Relaxed point defects in BaTiO3 (P63/mmc)

Each is one defect in a periodic cell, named by the atoms that it adds and removes. Nearby atoms may have rearranged, and its site needn't be the most stable one. Unless it was free, the lattice is the bulk crystal's, which may come from another functional.

One interstitial Na atom (Ba18NaO54Ti18, charge +1), loosely relaxed in r2SCAN:
91
Lattice="8.5903 4.9596 0 0 9.9192 0 0 0 13.9542" pbc="T T T"
Ti 0.005 9.827 0.044
Ti 5.727 9.825 0.041
O 2.863 3.293 1.073
O 1.437 5.748 1.13
O 4.289 5.749 1.137
O 7.161 5.764 1.101
O 0.004 8.275 1.105
O 5.721 8.276 1.105
O 7.157 10.724 1.105
O 1.357 0.805 1.178
O 4.369 10.725 1.177
Ba 0.011 3.237 1.327
Ba 5.722 13.158 1.324
Ba 2.865 7.964 1.643
Ti 5.764 6.473 2.169
Ti 8.556 11.434 2.168
Ti 2.871 11.555 2.253
O 5.742 5.09 3.444
O 8.582 10.051 3.444
O 1.59 2.394 3.484
O 4.143 2.396 3.483
Ba 2.865 4.901 3.513
O 1.277 7.319 3.53
O 4.454 7.317 3.53
O 7.003 7.328 3.487
Ba 0.005 9.905 3.506
Ba 5.727 9.904 3.505
O 2.866 10.075 3.484
O 7.318 12.288 3.487
Ti 2.861 1.678 4.916
Ti 5.732 6.694 4.86
Ti 8.587 11.654 4.859
Ba 0.002 3.349 5.623
Ba 5.725 3.349 5.622
Ba 2.864 8.307 5.661
O 1.423 0.837 5.838
O 2.863 3.312 5.843
O 1.449 5.78 5.841
O 4.28 5.779 5.837
O 7.178 5.78 5.839
O 5.73 8.267 5.848
O 7.141 10.738 5.835
O 4.306 10.756 5.841
O 8.585 13.227 5.848
Ti 2.864 5.085 6.964
Ti 8.542 5.065 7.012
Ti 5.771 10.027 7.009
O 1.436 4.178 8.078
O 4.295 4.18 8.073
O 7.188 4.176 8.087
O 2.865 6.623 8.074
O 8.575 6.622 8.074
O 1.424 9.131 8.078
O 4.306 9.131 8.084
O 7.134 9.136 8.082
O 5.745 11.583 8.073
Ba 2.862 1.736 8.274
Ba 5.728 6.702 8.332
Ba 8.587 11.662 8.331
Ti 0.036 3.438 9.12
Ti 5.687 3.437 9.122
Ti 2.862 8.413 9.09
O 1.267 2.616 10.39
O 4.457 2.615 10.387
O 5.735 4.838 10.41
Ba 2.863 5.045 10.418
O 2.862 9.8 10.39
O 8.578 9.798 10.41
Ba 8.585 4.997 10.471
O 1.588 7.554 10.457
O 4.137 7.554 10.458
O 7.299 7.569 10.483
Ba 5.73 9.957 10.47
O 7.015 12.529 10.482
Ti 2.863 8.173 11.762
Ti 8.506 8.232 11.816
Ti 5.813 13.194 11.818
Ba 2.865 1.924 12.23
Ba 0.02 6.588 12.627
Ba 5.706 6.588 12.627
O 0.02 1.697 12.806
O 1.462 4.185 12.777
O 4.269 4.184 12.784
O 7.156 4.169 12.822
O 2.866 6.653 12.839
O 1.367 9.114 12.768
O 4.364 9.117 12.763
O 7.163 9.128 12.828
O 5.711 11.616 12.805
Ti 2.863 4.858 13.944
Na 2.865 9.943 13.942
